Relaxed structures from a DFT study of these cases:
- an O vacancy with added N near the interface of amorphous HfO2 on amorphous In2O3
- an O vacancy near the interface of amorphous HfO2 on amorphous In2O3

They can include metastable forms and reference structures, such as a clean host or a free molecule. Learned potentials proposed many of the starting structures, and made any amorphous part.

A periodic cell (Hf40In52NO157, charge +2, net moment 1 μB), relaxed in r2SCAN:
250
Lattice="11 0 0 0 11 0 0 0 26.2338" pbc="T T T"
O 7.764 3.705 0.004
O 10.865 9.512 -0.003
Hf 7.711 8.152 0.198
Hf 5.699 5.414 0.326
O 9.525 7.163 0.257
O 5.821 9.459 0.283
O 10.973 4.597 0.438
In 1.846 5.672 0.467
O 3.976 6.373 0.497
O 1.026 0.842 0.594
In 9.802 0.246 0.655
O 7.694 0.926 0.762
O 2.693 3.676 1.002
O 2.76 9.669 1.119
In 4.259 8.249 1.314
In 5.694 0.333 1.413
In 0.73 2.914 1.425
O 3.747 1.272 1.609
O 6.58 7.122 1.618
O 8.661 9.38 1.635
In 10.748 8.295 1.847
O 9.866 2.01 1.939
O 1.536 7.177 2.018
In 7.871 2.861 2.057
O 5.607 4.551 2.116
In 2.091 0.141 2.459
O 6.077 1.977 2.698
In 4.191 3.046 2.704
O 0.958 4.698 2.95
O 0.207 10.115 3.046
O 8.175 4.665 3.204
O 5.601 10.151 3.242
O 1.308 1.925 3.318
O 4.307 7.42 3.333
In 7.474 9.191 3.281
In 6.303 6.012 3.454
In 10.112 5.331 3.593
In 2.368 6.374 3.722
O 9.992 7.434 3.682
In 10.245 1.461 3.969
O 8.214 1.975 4.134
O 3.497 4.483 4.157
O 7.075 7.618 4.484
O 2.671 10.528 4.5
In 6.324 0.909 4.627
O 4.328 1.972 4.682
In 1.592 3.551 4.663
In 4.249 9.007 4.784
O 10.406 3.439 4.928
O 7.908 10.39 4.926
In 0.787 9.537 5.001
O 2.252 7.993 5.184
In 8.123 3.707 5.338
O 6.308 5.04 5.397
O 1.313 5.548 5.571
In 8.884 7.556 5.556
O 10.703 0.429 5.698
O 9.181 5.536 5.711
In 4.763 3.663 5.849
In 3.229 0.804 6.144
O 5.098 10.615 6.124
O 6.678 2.417 6.286
O 10.356 8.825 6.446
O 1.868 2.507 6.452
O 4.582 7.874 6.62
In 8.982 10.511 6.656
In 10.766 4.806 6.849
In 2.621 6.697 6.904
In 5.962 6.317 7.147
O 4.096 5.147 7.224
O 7.583 7.899 7.174
In 0.318 1.538 7.515
O 4.228 2.262 7.531
O 1.874 10.815 7.581
O 9.817 3.087 7.68
In 5.725 9.322 7.829
In 6.072 1.437 8.031
O 7.402 10.779 8.076
O 1.418 4.86 8.187
O 10.126 0.02 8.397
O 1.523 7.571 8.416
In 2.933 3.556 8.518
O 7.177 5.107 8.517
In 0.409 9.287 8.513
O 9.817 5.892 8.594
O 4.691 10.855 8.995
In 8.17 7.18 9.08
O 5.935 7.621 9.092
O 1.488 2.056 9.34
In 9.028 3.972 9.396
In 2.669 0.254 9.557
In 0.653 6.051 9.642
O 9.625 8.723 9.653
O 6.406 2.242 9.939
In 8.638 10.733 9.978
O 3.986 4.314 10.092
In 5.99 4.421 10.091
O 1.379 9.86 10.39
O 9.304 1.795 10.527
O 10.606 4.448 10.812
O 6.733 9.895 10.79
In 5.437 0.54 10.945
In 0.355 2.517 11.053
O 7.86 4.306 11.138
O 7.954 7.262 11.209
In 5.716 7.92 11.171
O 3.613 7.355 11.274
O 3.486 1.011 11.358
O 0.658 6.971 11.449
O 5.785 5.816 11.721
In 9.791 8.138 11.73
O 1.961 4.076 11.886
In 2.055 8.55 11.873
In 7.821 2.456 12.026
In 3.716 5.352 11.975
O 9.064 10.234 12.07
O 6.577 0.981 12.6
In 7.701 5.76 12.741
O 0.879 1.505 12.836
In 0.353 5.242 12.812
In 2.989 2.333 12.948
N 9.694 2.948 13.101
O 4.542 3.669 13.124
O 5.836 8.636 13.177
O 0.22 8.922 13.169
O 9.626 6.553 13.299
In 7.26 10.125 13.305
In 10.476 10.848 13.436
O 3.118 9.1 13.563
O 9.366 1.781 13.89
O 7.198 3.504 14.003
O 4.051 6.082 14.189
O 1.439 3.965 14.379
O 0.954 6.458 14.484
O 3.591 1.11 14.589
O 6.847 6.013 14.609
Hf 4.521 8.125 14.737
O 8.927 9.356 14.743
Hf 0.178 2.559 14.825
Hf 5.409 4.382 14.789
In 2.267 10.472 14.852
Hf 10.542 7.831 14.951
O 7.007 0.427 15.144
O 0.475 0.471 15.185
Hf 2.455 5.538 15.538
Hf 7.898 2.346 15.567
O 9.69 3.696 15.638
O 1.097 8.82 15.708
O 6.189 8.453 15.812
O 3.59 3.902 15.922
O 3.896 9.81 16.043
Hf 4.924 0.699 16.159
O 5.903 2.701 16.189
O 9.334 6.584 16.224
O 3.314 7.256 16.31
Hf 7.207 6.917 16.441
O 9.203 1.039 16.471
Hf 8.19 10.24 16.554
O 0.918 2.409 16.693
O 5.702 5.473 16.707
O 10.167 9.812 17.195
Hf 9.412 4.792 17.291
O 8.007 3.321 17.431
O 1.713 5.102 17.356
Hf 2.243 8.573 17.384
O 6.25 10.761 17.423
Hf 0.06 0.705 17.529
O 3.709 1.255 17.613
Hf 2.586 3.154 17.669
O 7.986 8.467 17.695
O 1.686 10.503 17.783
Hf 6.236 4.102 17.999
O 0.646 7.535 18.122
O 7.692 5.702 18.228
O 4.408 3.522 18.548
O 10.604 4.491 18.793
O 8.38 10.547 18.841
Hf 9.974 8.662 18.863
O 1.496 1.67 19.023
O 10.051 1.62 19.075
Hf 6.546 9.751 19.11
O 3.18 9.075 19.179
O 5.87 7.882 19.316
Hf 2.95 0.195 19.374
Hf 1.205 5.86 19.37
O 2.126 3.925 19.624
O 3.143 6.304 19.554
O 9.031 7.264 19.933
O 4.971 10.781 19.901
O 6.146 4.53 20.071
Hf 0.234 2.963 20.153
Hf 7.151 6.459 20.221
O 10.513 9.984 20.244
Hf 8.899 0.672 20.467
Hf 4.104 3.718 20.527
Hf 4.031 7.71 20.478
O 7.188 1.862 20.629
O 0.481 7.483 20.608
O 3.691 1.752 20.777
O 7.156 10.28 21.083
O 0.294 4.953 21.177
O 1.956 10.779 21.208
O 8.437 5.175 21.291
O 9.572 2.541 21.382
O 5.481 6.713 21.477
Hf 5.615 0.828 21.553
Hf 0.862 9.139 21.727
Hf 9.899 6.571 21.84
Hf 7.454 3.546 21.863
O 1.087 2.502 22.002
O 3.188 4.75 21.979
O 7.795 7.626 22.021
O 2.786 8.107 22.006
O 5.367 2.911 22.163
O 9.307 0.164 22.403
O 10.017 8.566 22.629
O 4.254 10.967 22.743
Hf 2.456 1.092 22.83
Hf 8.043 9.591 22.891
Hf 1.315 4.472 23.014
O 6.45 4.84 23.197
O 0.688 6.509 23.169
Hf 10.218 1.823 23.32
Hf 6.44 6.861 23.367
O 6.778 0.38 23.55
O 8.2 2.845 23.562
Hf 4.434 4.422 23.615
O 6.153 8.886 23.649
O 0.797 0.629 23.832
O 2.988 2.846 23.817
O 1.172 9.078 23.804
O 9.269 6.302 23.897
O 4.522 6.474 23.903
O 10.762 3.693 24.023
Hf 2.617 7.345 23.97
O 2.489 5.251 24.517
Hf 5.015 10.337 24.545
Hf 10.477 7.903 24.67
O 8.588 9.036 24.796
O 3.119 0.449 24.875
O 3.526 8.924 24.933
O 9.339 1.179 25.063
Hf 7.402 1.802 25.115
In 9.395 4.781 25.344
O 6.897 6.583 25.377
O 4.992 3.868 25.49
O 5.462 1.133 25.619
O 1.286 7.404 25.591
Hf 1.768 10.104 25.561
In 3.53 2.257 25.881

A periodic cell (Hf40In52NO157, charge +2, net moment 1 μB), relaxed in r2SCAN:
250
Lattice="11 0 0 0 11 0 0 0 26.2338" pbc="T T T"
Hf 7.682 8.179 0.218
O 5.807 9.48 0.242
Hf 5.631 5.414 0.335
In 1.823 5.607 0.413
O 9.484 7.162 0.444
In 9.726 0.214 0.514
O 10.713 4.621 0.493
O 3.906 6.388 0.527
O 1.056 0.797 0.579
O 7.628 0.928 0.645
O 2.523 3.651 0.998
O 2.671 9.546 1.2
In 4.339 8.264 1.335
In 5.702 0.338 1.399
In 0.61 2.854 1.521
O 3.73 1.278 1.602
O 6.513 7.2 1.643
O 8.633 9.51 1.565
O 9.802 1.839 1.852
In 10.761 8.509 1.898
In 7.886 2.888 2
O 5.53 4.606 2.143
O 1.11 6.832 2.133
In 9.983 5.68 2.312
In 2.108 0.145 2.487
O 6.095 2.003 2.63
In 4.161 3.054 2.701
O 0.388 4.369 3.049
O 8.197 4.786 3.062
O 0.243 10.119 3.18
O 5.705 10.11 3.182
O 4.241 7.396 3.314
In 7.612 9.147 3.317
O 1.162 1.815 3.394
O 9.605 7.518 3.423
In 6.291 6.075 3.469
In 2.299 6.374 3.794
In 10.107 1.055 3.867
O 8.315 2.123 3.987
O 3.273 4.439 4.078
O 2.822 10.531 4.449
In 6.435 0.982 4.559
O 4.411 2.008 4.608
O 7.024 7.672 4.585
In 1.299 3.539 4.701
O 8.183 10.584 4.729
In 4.378 8.996 4.752
In 8.272 3.814 5.189
O 2.338 8.004 5.199
In 1.005 9.656 5.233
O 6.272 5.092 5.365
In 9.001 7.435 5.474
O 1.237 5.589 5.574
O 10.711 0.332 5.689
O 10.372 3.141 5.729
In 4.725 3.722 5.747
O 5.248 10.668 6.009
In 3.344 0.85 6.094
O 6.806 2.485 6.142
O 8.982 5.518 6.103
O 1.994 2.517 6.386
O 10.493 8.713 6.399
O 4.684 7.914 6.604
In 8.986 10.308 6.679
In 2.59 6.719 6.917
In 10.741 4.862 6.995
O 7.87 8.362 7.095
O 4.082 5.191 7.151
In 5.936 6.288 7.194
In 0.234 1.677 7.268
O 4.344 2.347 7.437
O 1.956 10.707 7.369
In 5.805 9.425 7.733
In 6.218 1.582 7.91
O 7.453 10.894 8.081
O 1.504 4.99 8.194
O 10.185 0.109 8.332
O 10.153 3.213 8.448
In 3.001 3.603 8.451
O 1.622 7.688 8.455
In 0.454 9.378 8.501
O 7.139 5.172 8.632
O 9.897 6.167 8.644
O 4.728 10.924 8.86
In 8.257 7.468 8.987
O 6.09 7.701 8.956
O 1.613 2.043 9.103
In 2.725 0.278 9.405
In 8.946 4.479 9.558
In 0.778 6.179 9.686
O 9.693 8.895 9.715
O 6.415 2.285 9.836
O 4.007 4.423 10.04
In 8.637 10.765 10.008
In 6.009 4.317 10.236
O 1.441 9.966 10.34
In 0.071 2.573 10.386
O 9.196 1.621 10.739
O 6.674 9.904 10.749
In 5.468 0.629 10.796
O 10.674 4.652 10.853
O 8.064 7.232 11.121
In 5.764 7.958 11.077
O 3.514 1.078 11.233
O 3.675 7.489 11.186
O 7.912 4.198 11.367
O 0.718 7.112 11.484
O 5.856 5.895 11.672
In 9.826 8.193 11.781
In 2.096 8.675 11.836
In 3.799 5.514 11.972
O 2.173 4.278 12.076
O 8.891 10.124 12.207
In 8.008 2.344 12.325
N 0.277 2.532 12.502
O 6.44 1.042 12.559
In 7.739 5.844 12.744
In 3.197 2.4 12.828
In 0.455 5.266 12.804
O 4.74 3.719 13.037
O 1.142 1.629 13.08
O 5.841 8.527 13.168
O 0.208 9.049 13.239
In 7.035 10.175 13.246
O 9.681 6.576 13.327
O 3.143 9.119 13.549
In 10.077 10.717 13.825
O 9.25 1.654 13.942
O 7.245 3.47 14.068
O 4.111 6.079 14.2
O 1.108 6.593 14.407
O 3.627 1.087 14.516
O 1.207 4.119 14.55
O 6.911 5.981 14.624
Hf 4.509 8.11 14.745
Hf 0.091 2.545 14.798
Hf 5.464 4.358 14.784
In 2.211 10.49 14.766
O 8.936 9.228 14.927
Hf 10.597 7.771 14.964
O 6.958 0.338 15.145
O 0.448 0.463 15.26
Hf 2.472 5.522 15.515
Hf 7.91 2.271 15.587
O 9.597 3.678 15.598
O 6.161 8.403 15.848
O 1.08 8.857 15.758
O 3.582 3.856 15.853
O 3.816 9.809 16.043
Hf 4.889 0.683 16.131
O 5.897 2.662 16.204
O 9.379 6.542 16.267
O 3.334 7.242 16.313
O 9.176 0.969 16.52
Hf 7.23 6.894 16.451
Hf 8.143 10.19 16.632
O 0.874 2.429 16.69
O 5.727 5.439 16.707
Hf 9.4 4.738 17.286
O 10.142 9.814 17.324
O 1.778 5.107 17.371
Hf 2.297 8.602 17.353
O 6.158 10.681 17.413
Hf 0.063 0.691 17.531
O 8.01 3.262 17.478
O 3.669 1.244 17.592
Hf 2.57 3.133 17.633
O 7.981 8.425 17.77
O 1.657 10.477 17.873
Hf 6.236 4.058 17.998
O 0.709 7.514 18.13
O 7.693 5.664 18.238
O 4.393 3.508 18.544
O 10.623 4.48 18.782
O 8.252 10.629 18.833
Hf 10.046 8.579 18.894
O 1.488 1.673 19.018
O 10.046 1.596 19.09
Hf 6.484 9.743 19.129
O 3.23 9.049 19.188
Hf 1.23 5.84 19.349
Hf 2.937 0.193 19.376
O 5.855 7.855 19.365
O 2.114 3.905 19.629
O 3.174 6.23 19.63
O 4.953 10.831 19.9
O 9.05 7.194 19.955
Hf 0.221 2.952 20.138
O 6.139 4.509 20.084
Hf 7.146 6.438 20.213
O 10.44 9.94 20.29
Hf 8.871 0.652 20.45
Hf 4.074 3.734 20.514
Hf 4.024 7.683 20.512
O 0.481 7.492 20.61
O 7.17 1.858 20.661
O 3.658 1.767 20.813
O 7.113 10.255 21.108
O 0.279 4.948 21.186
O 1.932 10.755 21.197
O 8.413 5.165 21.334
O 9.55 2.533 21.385
O 5.479 6.674 21.511
Hf 5.594 0.834 21.561
Hf 9.894 6.555 21.838
Hf 0.839 9.134 21.759
Hf 7.431 3.542 21.874
O 1.071 2.49 21.988
O 3.173 4.74 22.008
O 7.789 7.615 22.032
O 2.771 8.091 22.044
O 5.352 2.911 22.195
O 9.271 0.148 22.4
O 10.009 8.535 22.668
O 4.231 10.935 22.729
Hf 2.447 1.076 22.805
Hf 8.034 9.562 22.882
Hf 1.31 4.451 22.999
O 0.664 6.486 23.198
Hf 10.225 1.788 23.273
O 6.438 4.819 23.264
Hf 6.429 6.846 23.383
O 6.751 0.398 23.536
O 8.242 2.954 23.612
Hf 4.421 4.396 23.63
O 6.151 8.88 23.66
O 0.773 0.572 23.762
O 2.956 2.824 23.822
O 9.244 6.272 23.929
O 4.508 6.453 23.936
O 1.151 9.023 23.851
Hf 2.607 7.326 23.994
O 10.824 3.622 24.067
O 2.459 5.23 24.533
Hf 4.986 10.329 24.537
Hf 10.467 7.845 24.696
O 8.592 8.985 24.81
O 3.079 0.412 24.857
O 9.289 1.179 24.986
O 3.514 8.902 24.967
Hf 7.323 1.79 25.069
In 9.261 4.584 25.149
O 6.859 6.595 25.416
O 4.881 3.872 25.542
O 5.385 1.14 25.584
O 1.263 7.36 25.643
Hf 1.773 10.067 25.598
In 3.425 2.228 25.886
O 7.65 3.703 26.224
O 10.85 9.489 26.211

A periodic cell (Hf40In52NO157, charge +3), relaxed in r2SCAN:
250
Lattice="11 0 0 0 11 0 0 0 26.2338" pbc="T T T"
O 10.879 9.519 0.007
Hf 7.718 8.167 0.185
Hf 5.648 5.451 0.304
O 9.526 7.17 0.256
O 5.838 9.492 0.26
O 10.983 4.603 0.437
In 1.837 5.691 0.473
O 3.942 6.417 0.497
O 1.041 0.852 0.606
In 9.821 0.261 0.654
O 7.711 0.928 0.762
O 2.695 3.694 1.012
O 2.764 9.667 1.141
In 4.303 8.281 1.329
In 5.701 0.362 1.394
In 0.738 2.929 1.44
O 3.75 1.285 1.604
O 6.526 7.194 1.619
O 8.67 9.375 1.639
O 9.882 2.022 1.942
In 10.734 8.319 1.858
In 7.89 2.871 2.037
O 1.487 7.166 2.043
O 5.596 4.589 2.097
In 2.093 0.156 2.466
O 6.079 2.012 2.681
In 4.186 3.068 2.691
O 0.936 4.692 2.991
O 0.183 10.163 3.073
O 8.185 4.686 3.2
O 5.59 10.164 3.218
O 1.31 1.937 3.346
O 4.282 7.43 3.348
In 7.46 9.199 3.27
In 6.289 6.038 3.437
In 10.113 5.37 3.623
In 2.351 6.386 3.741
O 10.012 7.475 3.726
In 10.252 1.457 3.976
O 8.223 1.982 4.104
O 3.483 4.489 4.165
O 7.079 7.624 4.479
O 2.643 10.544 4.527
In 6.323 0.919 4.595
O 4.327 1.975 4.669
In 1.578 3.556 4.699
In 4.217 9.024 4.774
O 7.909 10.403 4.913
O 10.396 3.427 5.016
In 0.758 9.546 5.015
O 2.21 8.006 5.202
In 8.127 3.727 5.294
O 6.304 5.055 5.383
O 1.316 5.55 5.617
In 8.878 7.582 5.568
O 9.183 5.556 5.733
O 10.693 0.472 5.755
In 4.773 3.674 5.816
O 5.082 10.615 6.102
In 3.23 0.814 6.154
O 6.712 2.425 6.258
O 1.879 2.516 6.501
O 10.333 8.872 6.497
O 4.542 7.873 6.593
In 8.976 10.565 6.65
In 10.762 4.831 6.903
In 2.591 6.735 6.945
In 5.944 6.33 7.111
O 4.097 5.151 7.237
O 7.55 7.9 7.161
O 4.276 2.28 7.493
In 0.308 1.566 7.579
O 1.794 10.827 7.633
In 5.674 9.297 7.814
O 9.857 3.115 7.854
In 6.095 1.436 7.982
O 7.362 10.745 8.019
O 1.433 4.907 8.241
In 2.966 3.588 8.443
O 10.037 0.1 8.514
O 7.186 5.085 8.508
O 1.559 7.634 8.51
O 9.869 5.974 8.605
In 0.356 9.299 8.562
O 4.613 10.857 8.901
In 8.146 7.181 9.046
O 5.866 7.539 9.032
O 1.572 2.113 9.361
In 9.008 4.165 9.428
In 2.609 0.239 9.573
O 9.593 8.682 9.632
In 0.738 6.063 9.768
O 6.555 2.111 9.943
In 8.514 10.496 9.915
In 5.954 4.392 10.028
O 3.993 4.047 10.175
O 6.648 9.748 10.554
O 1.215 10.004 10.552
In 5.465 0.402 10.809
O 10.477 4.534 10.87
In 0.781 2.928 11.105
In 5.654 7.9 11.124
O 7.768 4.242 11.164
O 7.901 7.242 11.151
O 3.564 7.412 11.236
O 3.544 0.796 11.361
O 9.97 1.712 11.531
O 0.523 7.17 11.459
O 1.818 4.75 11.618
O 5.743 5.808 11.642
In 9.687 8.168 11.808
In 2.019 8.591 11.921
In 3.729 5.391 11.987
O 8.95 10.191 12.014
In 7.401 2.525 12.227
O 6.406 0.821 12.589
N 9.52 2.538 12.686
In 7.628 5.815 12.716
In 10.75 0.059 12.829
O 1.258 1.803 12.834
In 0.234 5.497 12.897
In 3.362 2.041 12.984
O 4.582 3.637 13.07
O 5.835 8.599 13.148
O 9.492 6.622 13.328
O 0.143 9.055 13.253
In 7.271 10.076 13.428
O 3.13 9.098 13.588
O 9.398 1.587 13.818
O 7.138 3.466 14.091
O 3.997 6.042 14.151
O 1.25 4.13 14.257
O 6.751 5.997 14.576
O 0.855 6.631 14.596
O 3.753 0.973 14.657
Hf 0.184 2.52 14.695
Hf 4.511 8.083 14.738
O 8.705 9.17 14.812
O 0.486 0.441 14.883
Hf 5.351 4.378 14.854
In 2.278 10.458 14.897
Hf 10.528 8.102 15.134
O 6.995 0.407 15.178
O 9.676 3.634 15.543
Hf 2.347 5.549 15.499
Hf 7.94 2.289 15.598
O 3.518 3.877 15.841
O 6.141 8.421 15.835
O 1.226 8.879 15.784
O 3.885 9.756 16.142
O 9.327 6.574 16.236
Hf 4.969 0.636 16.263
O 5.911 2.662 16.253
O 3.317 7.183 16.298
Hf 7.223 6.9 16.422
O 9.237 0.959 16.469
O 0.962 2.294 16.549
Hf 8.171 10.175 16.561
O 5.716 5.424 16.706
O 10.159 9.62 17.021
Hf 9.446 4.769 17.227
O 1.648 5.04 17.31
O 8.06 3.284 17.42
Hf 2.342 8.543 17.433
Hf 0.071 0.689 17.5
O 6.308 10.738 17.486
O 3.703 1.233 17.649
Hf 2.571 3.138 17.653
O 7.929 8.421 17.723
O 1.622 10.448 17.885
Hf 6.269 4.051 17.999
O 0.672 7.52 18.101
O 7.709 5.661 18.201
O 4.39 3.554 18.506
O 10.592 4.465 18.771
O 8.482 10.455 18.829
Hf 9.988 8.642 18.854
O 10.082 1.581 19.049
O 1.498 1.706 18.953
O 3.228 9.089 19.228
Hf 6.594 9.704 19.153
Hf 2.958 0.192 19.4
Hf 1.186 5.857 19.353
O 5.868 7.864 19.351
O 3.118 6.345 19.48
O 2.132 3.936 19.61
O 9.054 7.24 19.91
O 5.005 10.78 19.9
Hf 0.241 2.961 20.141
O 6.162 4.492 20.054
Hf 7.17 6.426 20.198
O 10.538 9.96 20.241
Hf 8.933 0.645 20.462
Hf 4.106 3.709 20.502
Hf 4.04 7.671 20.496
O 7.213 1.84 20.609
O 0.49 7.473 20.601
O 3.692 1.752 20.761
O 7.203 10.277 21.072
O 0.293 4.949 21.162
O 1.949 10.789 21.215
O 8.441 5.167 21.293
O 9.589 2.521 21.355
Hf 5.633 0.823 21.546
O 5.497 6.65 21.476
Hf 0.873 9.129 21.726
Hf 7.464 3.527 21.85
Hf 9.906 6.567 21.839
O 1.1 2.502 21.99
O 3.204 4.754 21.955
O 7.805 7.625 21.994
O 2.796 8.089 22.017
O 5.379 2.901 22.141
O 9.336 0.154 22.396
O 10.028 8.559 22.627
O 4.262 10.971 22.735
Hf 2.465 1.093 22.837
Hf 8.059 9.584 22.891
Hf 1.325 4.476 23.005
O 6.472 4.812 23.212
O 0.683 6.505 23.172
Hf 10.233 1.821 23.313
Hf 6.477 6.836 23.358
O 6.791 0.364 23.532
O 8.218 2.817 23.537
Hf 4.448 4.42 23.597
O 6.17 8.867 23.641
O 0.812 0.639 23.846
O 2.997 2.852 23.809
O 1.182 9.08 23.807
O 9.252 6.311 23.893
O 4.553 6.465 23.919
O 10.767 3.7 24.007
Hf 2.638 7.345 23.983
O 2.499 5.256 24.503
Hf 5.035 10.338 24.535
Hf 10.488 7.906 24.671
O 8.606 9.048 24.796
O 3.136 0.45 24.88
O 3.541 8.929 24.935
O 9.358 1.172 25.055
Hf 7.424 1.803 25.109
In 9.408 4.787 25.339
O 6.905 6.584 25.389
O 4.977 3.886 25.491
O 5.478 1.151 25.599
O 1.294 7.411 25.591
Hf 1.786 10.103 25.569
In 3.53 2.267 25.877
O 7.796 3.681 26.216

A periodic cell (Hf40In52NO157, charge +3), relaxed in r2SCAN:
250
Lattice="11 0 0 0 11 0 0 0 26.2338" pbc="T T T"
O 7.685 3.711 0.02
Hf 7.693 8.208 0.197
O 5.879 9.497 0.174
Hf 5.628 5.454 0.37
O 9.507 7.184 0.416
In 9.755 0.232 0.514
O 10.748 4.66 0.545
In 1.875 5.671 0.455
O 1.109 0.801 0.619
O 3.948 6.472 0.6
O 7.646 0.96 0.678
O 2.552 3.697 1.023
O 2.742 9.565 1.221
In 5.724 0.337 1.403
In 4.451 8.336 1.513
O 3.772 1.311 1.631
In 0.658 2.897 1.568
O 8.642 9.522 1.566
O 6.553 7.229 1.684
O 9.843 1.875 1.816
In 10.749 8.531 1.922
In 7.907 2.891 2.028
O 5.574 4.576 2.16
O 1.111 6.86 2.172
In 10.016 5.697 2.351
In 2.163 0.152 2.528
O 6.15 1.933 2.717
In 4.206 3.042 2.758
O 5.528 9.829 2.952
O 0.424 4.402 3.131
O 8.214 4.812 3.099
O 0.271 10.135 3.203
In 7.536 9.114 3.269
O 1.192 1.833 3.42
O 4.251 7.288 3.431
O 9.587 7.535 3.433
In 6.254 6.087 3.505
In 10.143 1.011 3.79
In 2.275 6.357 3.853
O 8.434 2.171 4.003
O 3.283 4.403 4.124
O 2.851 10.551 4.503
O 7.009 7.691 4.632
O 8.153 10.606 4.616
In 6.507 1.052 4.665
O 4.453 1.979 4.671
In 1.335 3.524 4.777
In 4.365 8.944 4.829
In 8.367 3.89 5.159
O 2.323 8.023 5.242
In 1.039 9.725 5.298
O 6.204 5.119 5.384
In 8.981 7.528 5.482
O 10.703 0.418 5.678
O 1.276 5.6 5.652
O 10.436 3.239 5.848
In 4.697 3.702 5.784
O 5.312 10.59 5.952
O 6.881 2.618 6.069
In 3.474 0.798 6.21
O 8.928 5.611 6.173
O 10.484 8.772 6.412
O 2.106 2.503 6.465
In 8.98 10.459 6.607
O 4.656 7.92 6.727
In 2.601 6.778 6.986
In 10.733 4.958 7.058
O 7.873 8.644 7.097
O 4.016 5.151 7.212
In 5.875 6.186 7.174
In 0.255 1.732 7.307
O 1.911 10.707 7.367
O 4.524 2.326 7.547
In 5.881 9.484 7.808
O 7.475 0.236 7.954
In 6.581 2.138 8.041
O 10.19 0.159 8.307
O 1.46 4.926 8.275
In 3.015 3.562 8.441
In 0.42 9.38 8.504
O 10.031 3.17 8.558
O 6.932 4.341 8.571
O 1.608 7.687 8.554
O 9.864 6.196 8.666
O 6.286 7.289 8.841
In 8.352 7.629 8.894
O 4.548 10.713 8.91
O 1.595 2.057 9.152
In 2.654 0.284 9.45
In 8.813 4.577 9.557
O 9.66 9.006 9.698
In 0.856 6.119 9.822
In 8.6 10.869 9.821
O 6.724 9.63 10.071
O 6.649 1.921 10.164
O 3.965 3.993 10.233
In 0.088 2.743 10.407
In 5.952 3.996 10.445
O 1.291 10.056 10.412
In 5.471 0.227 10.778
O 10.449 4.689 10.889
O 8.047 7.038 11.01
O 3.838 7.479 10.97
In 5.908 7.8 10.971
O 9.615 1.335 11.085
O 3.538 0.757 11.348
O 7.887 4.026 11.435
O 0.474 7.421 11.389
O 1.896 5.319 11.52
In 2.214 8.581 11.542
O 5.852 5.743 11.681
In 9.62 8.232 11.759
In 3.81 5.47 11.94
O 8.621 10.06 12.08
O 1.246 2.707 12.216
In 7.815 2.126 12.288
O 6.401 0.637 12.598
In 10.326 0.096 12.729
In 0.231 5.561 12.724
In 7.713 5.708 12.762
In 3.21 2.079 12.904
O 4.518 3.645 13.072
O 5.819 8.489 13.067
N 0.601 3.458 13.261
O 9.507 6.692 13.349
O 10.874 9.134 13.341
O 3.008 8.865 13.438
In 7.166 9.958 13.626
O 9.213 1.653 13.838
O 0.855 0.726 13.957
O 7.117 3.358 14.042
O 4.031 5.998 14.159
O 1.583 3.569 14.308
O 3.706 0.901 14.541
O 6.857 5.898 14.625
O 0.822 6.356 14.616
Hf 4.452 8 14.63
In 2.189 10.338 14.616
Hf 5.376 4.298 14.812
Hf 10.963 2.294 14.943
Hf 10.456 7.944 14.953
O 8.616 9.038 15.056
O 7.034 0.416 15.288
Hf 2.397 5.489 15.534
Hf 7.923 2.294 15.55
O 9.694 3.73 15.605
O 1.037 8.949 15.743
O 6.021 8.337 15.784
O 3.545 3.825 15.901
O 3.733 9.716 16.003
Hf 4.885 0.629 16.191
O 5.874 2.633 16.229
O 9.513 1.034 16.32
O 9.313 6.586 16.308
O 3.24 7.151 16.259
Hf 7.201 6.934 16.424
O 1.061 1.971 16.607
O 5.692 5.419 16.693
Hf 8.205 10.247 16.693
Hf 9.389 4.792 17.293
O 1.654 4.946 17.32
Hf 2.351 8.639 17.317
O 10.129 9.792 17.34
O 8.014 3.274 17.417
O 6.087 10.543 17.393
O 3.67 1.167 17.651
Hf 2.576 3.053 17.66
Hf 0.024 0.644 17.79
O 7.923 8.499 17.813
Hf 6.222 4.051 17.986
O 1.603 10.409 18.025
O 0.768 7.468 18.074
O 7.654 5.675 18.223
O 4.38 3.466 18.541
O 8.185 10.877 18.746
O 10.591 4.503 18.807
Hf 10.137 8.496 18.906
O 1.467 1.67 19.095
O 10.003 1.713 19.141
Hf 6.522 9.743 19.14
O 3.287 9.028 19.152
Hf 1.24 5.827 19.335
Hf 2.958 0.166 19.443
O 5.865 7.863 19.392
O 2.116 3.906 19.627
O 3.188 6.215 19.585
O 9.056 7.183 19.936
O 4.971 10.796 19.951
O 6.118 4.515 20.067
Hf 0.219 3.004 20.207
Hf 7.14 6.431 20.21
O 10.432 9.974 20.198
Hf 8.834 0.71 20.484
Hf 4.082 3.744 20.526
Hf 4.032 7.662 20.501
O 0.472 7.518 20.557
O 7.156 1.901 20.696
O 3.675 1.77 20.818
O 7.192 10.287 21.082
O 0.298 4.976 21.197
O 1.925 10.765 21.236
O 8.411 5.173 21.339
O 9.542 2.563 21.436
O 5.479 6.661 21.515
Hf 5.597 0.851 21.593
Hf 0.852 9.141 21.77
Hf 7.431 3.566 21.925
Hf 9.887 6.566 21.85
O 1.079 2.519 22.027
O 3.172 4.752 22.014
O 7.799 7.621 22.023
O 2.756 8.097 22.015
O 5.342 2.939 22.213
O 9.315 0.157 22.398
O 10.017 8.547 22.642
O 4.227 10.964 22.749
Hf 2.452 1.1 22.86
Hf 8.06 9.578 22.877
Hf 1.322 4.479 23.04
O 0.672 6.518 23.195
Hf 10.229 1.811 23.312
O 6.442 4.842 23.286
Hf 6.434 6.871 23.389
O 6.759 0.43 23.522
O 8.249 2.98 23.649
Hf 4.424 4.425 23.648
O 6.168 8.909 23.621
O 0.782 0.616 23.814
O 1.153 9.057 23.848
O 2.957 2.857 23.855
O 9.257 6.29 23.932
O 4.512 6.486 23.935
Hf 2.62 7.363 23.994
O 10.829 3.653 24.101
O 2.472 5.271 24.555
Hf 5.007 10.341 24.553
Hf 10.486 7.868 24.707
O 8.62 9.008 24.798
O 3.098 0.438 24.891
O 3.526 8.939 24.929
O 9.279 1.162 24.987
Hf 7.333 1.816 25.098
In 9.287 4.634 25.207
O 6.858 6.616 25.427
O 5.402 1.167 25.6
O 4.889 3.918 25.563
O 1.293 7.402 25.65
Hf 1.812 10.073 25.645
In 3.439 2.256 25.921
O 10.875 9.508 26.231
